Relaxed structures from a DFT study of these cases:
- the reaction Ti(acac)2* + 2 F* → Ti vacancy + TiF2(acac)2(g) at a top Ti atom (originally bonded to 4 O and 2 F) on fluorinated anatase TiO2(101), with 10.3 F per nm²
- the reaction Ti(acac)* + F* + Hacac(g) → Ti(acac)2* + HF(g) at a top Ti atom (originally bonded to 4 O and 2 F) on fluorinated anatase TiO2(101), with 10.3 F per nm²
- the reaction Ti* + 4 F* → Ti vacancy + TiF4(g) at a top Ti atom (originally bonded to 4 O and 2 F) on fluorinated anatase TiO2(101), with 10.3 F per nm²
- the reaction Ti* + 4 F* + 2 Hacac(g) → Ti vacancy + TiF2(acac)2(g) + 2 HF(g) at a top Ti atom (originally bonded to 4 O and 2 F) on fluorinated anatase TiO2(101), with 10.3 F per nm²
- the reaction Ti(acac)* + F* + Sn(acac)2(g) → Ti(acac)2* + SnF(acac)(g) at a top Ti atom (originally bonded to 4 O and 2 F) on fluorinated anatase TiO2(101), with 10.3 F per nm²
- a top Ti atom (originally bonded to 4 O and 2 F) carrying 2 acac (the surface has 2 F fewer) on fluorinated anatase TiO2(101), with 10.3 F per nm²
- a top Ti atom (originally bonded to 4 O and 2 F) carrying 1 acac (the surface has 1 F fewer) on fluorinated anatase TiO2(101), with 10.3 F per nm²
- the reaction Ti* + 4 F* + 2 Sn(acac)2(g) → Ti vacancy + TiF2(acac)2(g) + 2 SnF(acac)(g) at a top Ti atom (originally bonded to 4 O and 2 F) on fluorinated anatase TiO2(101), with 10.3 F per nm²

They can include metastable forms and reference structures, such as a clean host or a free molecule. Learned potentials proposed many of the starting structures, and made any amorphous part.

A slab (C10F22H14O88Ti48), relaxed in r2SCAN+rVV10 with the first 42 atoms held:
182
Lattice="11.3252 0 0 0 10.2475 0 0 0 35" pbc="T T F"
F 3.767 3.546 6.002
F 7.538 3.544 6.002
F 11.314 3.545 6
F 1.879 8.669 6.002
F 5.65 8.667 6.001
F 9.429 8.669 6.001
F 3.764 1.224 7.089
F 7.542 1.224 7.09
F 11.317 1.224 7.089
F 1.877 6.347 7.089
F 5.652 6.347 7.089
F 9.429 6.348 7.089
Ti 3.766 3.128 7.697
Ti 7.542 3.128 7.697
Ti 11.317 3.127 7.695
Ti 1.878 8.25 7.697
Ti 5.652 8.25 7.696
Ti 9.428 8.251 7.696
O 1.878 3.411 7.979
O 5.653 3.412 7.981
O 9.428 3.411 7.98
O 3.765 8.535 7.982
O 7.541 8.535 7.98
O 11.316 8.536 7.98
O 3.765 4.921 8.495
O 7.541 4.921 8.493
O 11.316 4.92 8.493
O 1.878 10.044 8.495
O 5.653 10.044 8.493
O 9.428 10.045 8.494
Ti 3.766 0.142 8.724
Ti 7.541 0.141 8.724
Ti 11.317 0.142 8.724
Ti 1.879 5.265 8.725
Ti 5.654 5.265 8.725
Ti 9.43 5.266 8.725
O 3.767 1.957 9.402
O 7.542 1.957 9.403
O 11.316 1.958 9.403
O 1.879 7.081 9.402
O 5.655 7.081 9.403
O 9.43 7.081 9.403
O 1.877 4.925 10.57
O 5.654 4.924 10.567
O 9.428 4.923 10.567
O 3.765 10.05 10.569
O 7.541 10.052 10.562
O 11.318 10.05 10.569
Ti 3.766 1.678 11.264
Ti 7.541 1.685 11.265
Ti 11.316 1.678 11.263
Ti 1.88 6.8 11.265
Ti 5.654 6.801 11.266
Ti 9.427 6.8 11.266
O 1.878 2.026 11.467
O 5.651 2.03 11.46
O 9.432 2.031 11.462
O 3.766 7.149 11.465
O 7.541 7.148 11.465
O 11.318 7.148 11.466
O 3.763 3.504 12.031
O 7.541 3.506 12.039
O 11.319 3.504 12.035
O 1.879 8.628 12.025
O 5.651 8.628 12.029
O 9.432 8.628 12.025
Ti 1.879 3.855 12.226
Ti 5.651 3.856 12.223
Ti 9.431 3.856 12.225
Ti 3.766 8.979 12.221
Ti 7.542 8.986 12.213
Ti 11.317 8.974 12.219
O 3.764 0.589 12.911
O 7.541 0.604 12.892
O 11.316 0.587 12.91
O 1.881 5.713 12.913
O 5.644 5.71 12.903
O 9.439 5.711 12.904
O 1.882 3.554 14.105
O 5.638 3.556 14.099
O 9.44 3.558 14.102
O 0.005 8.675 14.098
O 3.751 8.679 14.1
O 7.547 8.706 14.07
Ti 3.764 0.292 14.779
Ti 7.542 0.302 14.767
Ti 11.316 0.291 14.772
Ti 1.88 5.407 14.781
Ti 5.661 5.408 14.775
Ti 9.424 5.41 14.777
O 7.543 5.764 14.939
O 1.877 0.648 14.979
O 5.648 0.653 14.967
O 9.433 0.652 14.971
O 3.765 5.754 14.988
O 11.319 5.763 14.975
O 7.542 2.131 15.527
O 5.647 7.248 15.499
O 9.438 7.248 15.51
O 3.764 2.117 15.566
O 11.316 2.114 15.565
O 1.88 7.231 15.578
Ti 3.774 7.579 15.737
Ti 7.541 7.591 15.72
Ti 11.311 7.575 15.741
Ti 1.876 2.465 15.763
Ti 5.655 2.465 15.755
Ti 9.428 2.468 15.758
O 1.857 4.348 16.439
O 5.697 4.355 16.438
O 9.413 4.359 16.446
O 3.76 9.461 16.435
O 7.533 9.504 16.404
O 11.32 9.454 16.427
O 7.54 7.334 17.518
O 1.881 2.202 17.629
O 5.68 2.186 17.617
O 9.399 2.19 17.616
O 3.828 7.299 17.623
O 11.267 7.292 17.638
Ti 7.537 9.044 18.21
Ti 1.877 4.088 18.28
Ti 5.719 4.063 18.275
Ti 9.376 4.075 18.287
Ti 3.773 9.146 18.263
Ti 11.308 9.176 18.256
O 3.784 4.421 18.453
O 11.306 4.418 18.526
O 1.88 9.484 18.505
O 5.66 9.485 18.496
O 9.411 9.487 18.488
O 7.543 4.322 18.594
O 3.766 0.728 19.031
O 11.315 0.738 18.998
O 1.886 5.893 19.037
O 7.539 0.756 19.067
O 5.716 5.827 19.168
O 9.375 5.836 19.153
Ti 1.881 1.044 19.273
Ti 5.674 1.028 19.275
Ti 9.393 1.035 19.26
Ti 3.791 6.146 19.288
Ti 11.251 6.185 19.292
F 5.546 2.927 19.907
F 9.526 2.925 19.907
F 1.901 2.972 19.906
F 7.515 7.983 19.865
F 3.749 8.053 19.934
F 11.294 8.113 19.918
Ti 7.498 5.969 20.029
F 5.669 0.627 21.015
F 9.459 0.632 21
F 1.854 0.665 21.001
F 3.713 5.667 21.006
O 7.509 4.425 21.114
O 0.054 5.902 21.146
O 6.228 6.631 21.492
O 8.824 6.554 21.474
H 7.131 2.013 22.202
C 0.207 6.601 22.239
H 2.225 7.21 22.153
H 7.399 8.589 22.204
C 7.204 4.117 22.333
C 9.205 7.419 22.296
H 8.728 2.658 22.522
C 5.952 6.176 22.634
H 8.857 9.472 22.705
C 7.672 2.776 22.769
H 1.994 5.606 22.805
C 1.581 6.615 22.807
C 10.525 7.339 22.813
C 8.318 8.527 22.776
H 4.632 7.827 22.897
C 6.462 4.96 23.131
C 5.041 7.006 23.482
H 10.784 7.976 23.648
H 7.504 2.619 23.833
H 1.595 7.04 23.808
H 8.091 8.359 23.834
H 4.236 6.39 23.883
H 6.187 4.641 24.126
H 5.602 7.409 24.33

A slab (C10F22H14O88Ti48), relaxed in r2SCAN+rVV10 with the first 42 atoms held:
182
Lattice="11.3252 0 0 0 10.2475 0 0 0 35" pbc="T T F"
F 3.767 3.546 6.002
F 7.538 3.544 6.002
F 11.314 3.545 6
F 1.879 8.669 6.002
F 5.65 8.667 6.001
F 9.429 8.669 6.001
F 3.764 1.224 7.089
F 7.542 1.224 7.09
F 11.317 1.224 7.089
F 1.877 6.347 7.089
F 5.652 6.347 7.089
F 9.429 6.348 7.089
Ti 3.766 3.128 7.697
Ti 7.542 3.128 7.697
Ti 11.317 3.127 7.695
Ti 1.878 8.25 7.697
Ti 5.652 8.25 7.696
Ti 9.428 8.251 7.696
O 1.878 3.411 7.979
O 5.653 3.412 7.981
O 9.428 3.411 7.98
O 3.765 8.535 7.982
O 7.541 8.535 7.98
O 11.316 8.536 7.98
O 3.765 4.921 8.495
O 7.541 4.921 8.493
O 11.316 4.92 8.493
O 1.878 10.044 8.495
O 5.653 10.044 8.493
O 9.428 10.045 8.494
Ti 3.766 0.142 8.724
Ti 7.541 0.141 8.724
Ti 11.317 0.142 8.724
Ti 1.879 5.265 8.725
Ti 5.654 5.265 8.725
Ti 9.43 5.266 8.725
O 3.767 1.957 9.402
O 7.542 1.957 9.403
O 11.316 1.958 9.403
O 1.879 7.081 9.402
O 5.655 7.081 9.403
O 9.43 7.081 9.403
O 1.877 4.925 10.57
O 5.656 4.924 10.565
O 9.429 4.922 10.568
O 3.764 10.05 10.57
O 7.54 10.052 10.56
O 11.318 10.051 10.571
Ti 3.765 1.679 11.264
Ti 7.545 1.689 11.265
Ti 11.315 1.677 11.264
Ti 1.877 6.797 11.265
Ti 5.654 6.802 11.265
Ti 9.429 6.797 11.266
O 1.878 2.024 11.466
O 5.652 2.03 11.461
O 9.433 2.033 11.461
O 7.541 7.147 11.465
O 11.318 7.148 11.466
O 3.763 7.15 11.465
O 3.763 3.504 12.026
O 7.544 3.507 12.044
O 11.32 3.503 12.035
O 1.878 8.627 12.029
O 5.649 8.628 12.027
O 9.433 8.627 12.022
Ti 1.878 3.853 12.229
Ti 5.65 3.854 12.219
Ti 9.435 3.86 12.232
Ti 3.763 8.978 12.218
Ti 7.542 8.985 12.205
Ti 11.316 8.977 12.223
O 3.762 0.589 12.914
O 7.549 0.607 12.886
O 11.317 0.588 12.915
O 1.876 5.71 12.914
O 5.636 5.711 12.899
O 9.442 5.709 12.906
O 1.883 3.547 14.104
O 5.632 3.556 14.092
O 9.453 3.56 14.112
O 0.001 8.676 14.102
O 3.748 8.678 14.103
O 7.546 8.711 14.06
Ti 3.765 0.291 14.778
Ti 7.55 0.308 14.759
Ti 11.315 0.287 14.779
Ti 1.872 5.402 14.782
Ti 5.66 5.41 14.767
Ti 9.42 5.405 14.784
O 7.54 5.774 14.913
O 1.88 0.644 14.986
O 9.438 0.649 14.983
O 5.65 0.653 14.956
O 3.762 5.744 14.995
O 11.313 5.75 14.991
O 7.55 2.132 15.513
O 5.639 7.246 15.494
O 9.439 7.25 15.503
O 3.766 2.113 15.571
O 11.316 2.114 15.572
O 1.876 7.227 15.564
Ti 5.661 2.458 15.744
Ti 3.769 7.57 15.728
Ti 7.539 7.592 15.7
Ti 11.307 7.573 15.748
Ti 1.877 2.46 15.769
Ti 9.43 2.471 15.778
O 1.849 4.342 16.435
O 5.735 4.352 16.427
O 3.769 9.449 16.447
O 0.012 9.451 16.438
O 7.525 9.511 16.393
O 9.353 4.365 16.465
O 7.544 7.337 17.489
O 1.875 2.195 17.638
O 5.702 2.176 17.593
O 9.412 2.195 17.633
O 3.797 7.273 17.622
O 11.268 7.288 17.639
Ti 7.548 9.043 18.188
Ti 1.862 4.105 18.279
Ti 5.722 4.081 18.258
Ti 9.345 4.073 18.314
Ti 3.768 9.13 18.266
Ti 11.304 9.142 18.265
O 3.783 4.445 18.394
O 11.285 4.414 18.496
O 5.667 9.437 18.535
O 1.876 9.468 18.528
O 9.424 9.504 18.457
O 7.525 4.279 18.696
O 3.772 0.7 19.005
O 7.538 0.75 19.034
O 11.32 0.724 19.049
O 1.881 5.867 19.074
O 5.717 5.887 19.054
Ti 5.681 1.021 19.236
O 9.359 5.807 19.232
Ti 1.878 1.038 19.262
Ti 9.399 1.024 19.28
Ti 3.826 6.14 19.256
Ti 11.234 6.147 19.333
F 5.403 2.911 19.839
F 7.7 7.969 19.825
F 9.495 2.917 19.939
F 1.926 2.994 19.903
F 3.72 7.999 19.949
F 11.257 8.068 19.94
Ti 7.451 6.007 20.112
F 9.391 0.594 21.009
F 1.92 0.717 21.007
F 5.698 0.7 20.999
O 3.921 5.373 21
F 0.1 5.749 21.058
O 6.902 4.536 21.183
O 6.102 6.94 21.341
O 8.649 6.425 21.602
C 3.945 4.716 22.092
H 2.022 3.868 22.204
C 6.395 3.971 22.205
H 4.735 9.207 22.151
H 7.461 2.158 22.302
C 6.267 7.762 22.294
H 10.601 8.144 22.393
C 8.656 7.356 22.488
C 5.071 4.094 22.65
H 2.089 5.529 22.741
C 2.624 4.579 22.779
H 4.209 7.674 22.831
C 7.519 8.065 22.844
C 5.024 8.398 22.827
C 7.332 3.053 22.921
H 8.312 3.524 23.004
C 9.977 7.621 23.125
H 10.479 6.681 23.35
H 4.861 3.542 23.557
H 7.586 8.809 23.623
H 2.72 4.224 23.802
H 5.176 8.811 23.822
H 6.956 2.754 23.896
H 9.88 8.237 24.016

A slab (C10F22H14O88Ti48), relaxed in r2SCAN+rVV10 with the first 42 atoms held:
182
Lattice="11.3252 0 0 0 10.2475 0 0 0 35" pbc="T T F"
F 3.767 3.546 6.002
F 7.538 3.544 6.002
F 11.314 3.545 6
F 1.879 8.669 6.002
F 5.65 8.667 6.001
F 9.429 8.669 6.001
F 3.764 1.224 7.089
F 7.542 1.224 7.09
F 11.317 1.224 7.089
F 1.877 6.347 7.089
F 5.652 6.347 7.089
F 9.429 6.348 7.089
Ti 3.766 3.128 7.697
Ti 7.542 3.128 7.697
Ti 11.317 3.127 7.695
Ti 1.878 8.25 7.697
Ti 5.652 8.25 7.696
Ti 9.428 8.251 7.696
O 1.878 3.411 7.979
O 5.653 3.412 7.981
O 9.428 3.411 7.98
O 3.765 8.535 7.982
O 7.541 8.535 7.98
O 11.316 8.536 7.98
O 3.765 4.921 8.495
O 7.541 4.921 8.493
O 11.316 4.92 8.493
O 1.878 10.044 8.495
O 5.653 10.044 8.493
O 9.428 10.045 8.494
Ti 3.766 0.142 8.724
Ti 7.541 0.141 8.724
Ti 11.317 0.142 8.724
Ti 1.879 5.265 8.725
Ti 5.654 5.265 8.725
Ti 9.43 5.266 8.725
O 3.767 1.957 9.402
O 7.542 1.957 9.403
O 11.316 1.958 9.403
O 1.879 7.081 9.402
O 5.655 7.081 9.403
O 9.43 7.081 9.403
O 1.879 4.922 10.568
O 5.657 4.925 10.569
O 9.429 4.922 10.567
O 3.766 10.049 10.569
O 7.536 10.052 10.564
O 11.315 10.05 10.565
Ti 3.775 1.678 11.265
Ti 7.54 1.685 11.266
Ti 11.315 1.692 11.266
Ti 1.883 6.8 11.267
Ti 5.653 6.789 11.268
Ti 9.42 6.797 11.269
O 1.882 2.028 11.461
O 5.654 2.028 11.465
O 9.432 2.033 11.46
O 3.765 7.148 11.464
O 7.537 7.147 11.468
O 11.315 7.147 11.462
O 3.768 3.503 12.033
O 7.543 3.507 12.042
O 11.32 3.505 12.034
O 1.878 8.626 12.023
O 5.649 8.627 12.031
O 9.427 8.628 12.018
Ti 1.886 3.853 12.214
Ti 5.654 3.86 12.247
Ti 9.428 3.863 12.226
Ti 3.769 8.979 12.22
Ti 7.536 8.987 12.216
Ti 11.313 8.978 12.183
O -0.001 0.589 12.901
O 3.77 0.584 12.909
O 7.554 0.603 12.896
O 1.883 5.707 12.909
O 5.636 5.707 12.913
O 9.424 5.709 12.906
O 1.888 3.542 14.096
O 5.652 3.552 14.109
O 9.443 3.555 14.105
O 3.754 8.676 14.103
O 7.535 8.706 14.079
O 11.31 8.673 14.069
Ti 3.789 0.287 14.778
Ti 7.54 0.308 14.773
Ti 11.32 0.314 14.764
Ti 1.884 5.395 14.778
Ti 5.655 5.377 14.799
Ti 9.402 5.401 14.793
O 7.528 5.773 14.938
O 1.892 0.641 14.974
O 5.658 0.651 14.959
O 9.44 0.653 14.979
O 3.763 5.745 14.99
O 11.311 5.752 14.957
O 0.003 2.115 15.544
O 3.769 2.115 15.549
O 1.876 7.229 15.528
O 5.636 7.239 15.533
O 9.428 7.246 15.517
O 7.548 2.124 15.563
Ti 11.309 7.58 15.636
Ti 1.898 2.457 15.733
Ti 3.77 7.573 15.738
Ti 7.523 7.6 15.728
Ti 5.658 2.46 15.829
Ti 9.43 2.477 15.758
O 1.863 4.334 16.432
O 9.358 4.367 16.447
O 0.048 9.443 16.389
O 3.811 9.452 16.448
O 7.53 9.507 16.414
O 5.673 4.333 16.463
O 7.526 7.347 17.54
O 5.615 2.112 17.628
O 1.903 2.176 17.631
O 9.476 2.199 17.615
O 3.737 7.276 17.628
O 11.306 7.269 17.574
Ti 7.567 9.016 18.209
Ti 0 9.192 18.213
Ti 1.869 4.002 18.265
Ti 5.717 4.103 18.349
Ti 9.279 4.055 18.305
Ti 3.798 9.119 18.273
O 9.457 9.562 18.345
O 11.29 4.447 18.4
O 7.53 4.004 18.541
O 3.695 4.368 18.489
O 1.904 9.45 18.505
O 5.709 9.429 18.568
O 0.035 0.71 18.991
O 3.781 0.684 19.06
O 7.568 0.778 19.087
O 5.612 5.782 19.098
Ti 0.04 6.169 19.084
Ti 9.427 1.036 19.225
O 1.824 5.84 19.223
O 9.362 5.864 19.245
Ti 1.916 0.998 19.287
Ti 5.709 1.011 19.286
Ti 3.858 6.129 19.299
F 1.796 2.914 19.925
F 5.532 2.922 19.933
F 9.597 2.925 19.911
F 3.79 8.042 19.942
F 8.109 8.108 19.927
F 11.243 8.079 19.864
Ti 8.827 6.575 20.881
F 1.846 0.606 21.024
F 5.668 0.643 21.032
F 9.526 0.594 20.96
F 3.773 5.71 21.052
O 10.864 5.842 21.127
H 7.634 2.298 21.484
H 1.954 4.724 21.61
O 8.482 4.877 21.667
O 7.092 6.972 21.765
O 9.569 7.871 22.128
C 7.483 4.262 22.228
C 0.309 5.939 22.179
H 4.724 7.8 22.315
C 7.677 2.808 22.447
H 0.64 3.878 22.4
C 1.225 4.801 22.417
C 6.231 6.313 22.432
C 6.339 4.929 22.617
H 11.284 10.032 22.6
H 8.673 2.616 22.847
C 10.632 8.063 22.804
C 0.258 7.049 22.997
H 6.905 2.386 23.086
H 5.541 4.386 23.098
C 5.149 7.124 23.057
H 1.754 4.903 23.363
C 10.816 9.419 23.38
H 4.37 6.496 23.48
H 9.854 9.873 23.61
H 1.01 7.171 23.763
H 5.6 7.74 23.841
H 0.15 9.403 24.245

A slab (C10F22H14O88Ti48), relaxed in r2SCAN+rVV10 with the first 42 atoms held:
182
Lattice="11.3252 0 0 0 10.2475 0 0 0 35" pbc="T T F"
F 3.767 3.546 6.002
F 7.538 3.544 6.002
F 11.314 3.545 6
F 1.879 8.669 6.002
F 5.65 8.667 6.001
F 9.429 8.669 6.001
F 3.764 1.224 7.089
F 7.542 1.224 7.09
F 11.317 1.224 7.089
F 1.877 6.347 7.089
F 5.652 6.347 7.089
F 9.429 6.348 7.089
Ti 3.766 3.128 7.697
Ti 7.542 3.128 7.697
Ti 11.317 3.127 7.695
Ti 1.878 8.25 7.697
Ti 5.652 8.25 7.696
Ti 9.428 8.251 7.696
O 1.878 3.411 7.979
O 5.653 3.412 7.981
O 9.428 3.411 7.98
O 3.765 8.535 7.982
O 7.541 8.535 7.98
O 11.316 8.536 7.98
O 3.765 4.921 8.495
O 7.541 4.921 8.493
O 11.316 4.92 8.493
O 1.878 10.044 8.495
O 5.653 10.044 8.493
O 9.428 10.045 8.494
Ti 3.766 0.142 8.724
Ti 7.541 0.141 8.724
Ti 11.317 0.142 8.724
Ti 1.879 5.265 8.725
Ti 5.654 5.265 8.725
Ti 9.43 5.266 8.725
O 3.767 1.957 9.402
O 7.542 1.957 9.403
O 11.316 1.958 9.403
O 1.879 7.081 9.402
O 5.655 7.081 9.403
O 9.43 7.081 9.403
O 1.878 4.927 10.569
O 5.653 4.924 10.566
O 9.428 4.926 10.567
O 3.763 10.049 10.568
O 11.318 10.048 10.573
O 7.544 10.052 10.561
Ti 3.766 1.68 11.264
Ti 7.54 1.685 11.262
Ti 11.315 1.675 11.264
Ti 1.878 6.801 11.265
Ti 5.655 6.802 11.265
Ti 9.431 6.8 11.266
O 1.877 2.024 11.467
O 5.651 2.031 11.46
O 9.431 2.028 11.463
O 7.544 7.149 11.464
O 3.764 7.15 11.464
O 11.319 7.154 11.465
O 3.763 3.505 12.029
O 7.541 3.507 12.038
O 11.318 3.503 12.025
O 1.878 8.627 12.037
O 5.651 8.628 12.024
O 9.435 8.628 12.034
Ti 1.876 3.854 12.222
Ti 5.651 3.859 12.222
Ti 9.431 3.856 12.224
Ti 3.767 8.979 12.218
Ti 7.543 8.981 12.215
Ti 11.317 8.979 12.231
O 3.767 0.589 12.907
O 7.536 0.603 12.89
O 11.315 0.585 12.917
O 1.871 5.715 12.91
O 5.648 5.713 12.901
O 9.449 5.712 12.905
O 1.871 3.556 14.096
O 5.637 3.561 14.098
O 9.445 3.558 14.096
O 0.004 8.678 14.126
O 3.76 8.678 14.097
O 7.545 8.702 14.069
Ti 3.763 0.296 14.774
Ti 7.539 0.305 14.757
Ti 11.314 0.289 14.783
Ti 1.876 5.414 14.778
Ti 5.663 5.422 14.777
Ti 9.429 5.41 14.776
O 7.548 5.777 14.931
O 5.646 0.649 14.977
O 9.433 0.649 14.967
O 1.874 0.651 14.968
O 3.764 5.773 14.968
O 11.32 5.763 15.004
O 7.537 2.131 15.522
O 9.447 7.248 15.526
O 5.65 7.251 15.522
O 3.764 2.119 15.554
O 11.315 2.118 15.561
O 1.873 7.232 15.591
Ti 5.653 2.475 15.747
Ti 3.769 7.583 15.734
Ti 7.55 7.59 15.734
Ti 1.875 2.467 15.751
Ti 9.426 2.464 15.757
Ti 11.31 7.585 15.775
O 1.9 4.344 16.418
O 9.384 4.348 16.433
O 5.697 4.367 16.43
O 3.718 9.467 16.425
O 7.556 9.505 16.391
O 0.005 9.469 16.475
O 7.573 7.346 17.533
O 1.871 2.196 17.62
O 5.662 2.209 17.615
O 9.407 2.17 17.608
O 3.813 7.311 17.621
O 11.265 7.317 17.691
Ti 7.541 9.087 18.194
Ti 1.881 4.109 18.263
Ti 5.729 4.072 18.273
Ti 9.363 4.063 18.276
Ti 11.321 9.137 18.295
Ti 3.78 9.172 18.253
O 11.304 4.396 18.443
O 5.65 9.559 18.398
O 3.799 4.435 18.462
O 9.414 9.456 18.547
O 7.538 4.32 18.577
O 1.884 9.482 18.571
O 3.76 0.747 19.046
O 7.542 0.765 19.034
O 1.886 5.89 19.009
O 11.311 0.721 19.053
O 9.371 5.809 19.144
O 5.723 5.831 19.197
Ti 5.672 1.048 19.258
Ti 9.402 1.032 19.269
Ti 1.875 1.085 19.261
Ti 11.245 6.102 19.344
Ti 3.793 6.162 19.278
F 7.276 8.069 19.83
F 5.602 2.941 19.92
F 9.537 2.921 19.896
F 1.903 3.021 19.879
F 3.893 8.084 19.904
Ti 7.503 6.069 20.004
O 0.014 7.969 20.116
F 5.695 0.605 20.99
F 9.378 0.644 21.014
F 1.856 0.82 21.018
F 0.096 5.535 21.02
F 3.635 5.763 21.012
O 7.722 4.588 21.132
H 2.228 8.88 21.214
O 8.901 7.013 21.28
C 0.192 8.238 21.419
O 6.257 6.637 21.519
H 1.974 7.28 21.889
C 1.595 8.309 21.883
C 9.119 7.985 22.038
H 7.41 2.071 22.062
H 7.218 8.937 22.102
C 7.331 4.163 22.294
C 10.469 8.39 22.274
H 8.943 2.799 22.496
C 5.919 6.105 22.61
C 7.871 2.839 22.69
C 8.026 8.679 22.788
H 1.657 8.718 22.889
H 4.66 7.787 22.961
C 6.449 4.883 23.066
H 10.681 8.854 23.229
H 8.401 9.578 23.269
C 4.913 6.842 23.437
H 4.013 6.23 23.526
H 7.614 8.005 23.544
H 7.655 2.619 23.733
H 6.119 4.481 24.013
H 5.301 7.012 24.444

A molecule (C10F2H14O4Ti), relaxed in r2SCAN+rVV10:
31
C10F2H14O4Ti
Ti 0.906 -0.2 -1.64
F 1.682 1.021 -2.674
F 1.224 -1.666 -2.595
O 0.472 1.27 -0.255
C 0.883 1.441 0.929
C 0.216 2.533 1.709
C 1.921 0.693 1.507
C 2.663 -0.23 0.78
C 3.85 -0.915 1.378
O 2.411 -0.541 -0.436
H 0.591 2.609 2.727
H -0.86 2.354 1.724
H 0.372 3.482 1.192
H 2.213 0.906 2.525
H 3.693 -1.995 1.337
H 4.029 -0.608 2.406
H 4.73 -0.7 0.77
O -0.879 0.202 -2.341
C -2.063 0.095 -1.869
C -3.134 0.75 -2.682
C -2.367 -0.595 -0.702
C -1.4 -1.324 0.01
C -1.804 -2.175 1.175
O -0.17 -1.332 -0.287
H -2.908 1.814 -2.774
H -4.121 0.619 -2.248
H -3.118 0.336 -3.692
H -3.397 -0.647 -0.384
H -2.867 -2.105 1.396
H -1.225 -1.879 2.051
H -1.544 -3.214 0.961
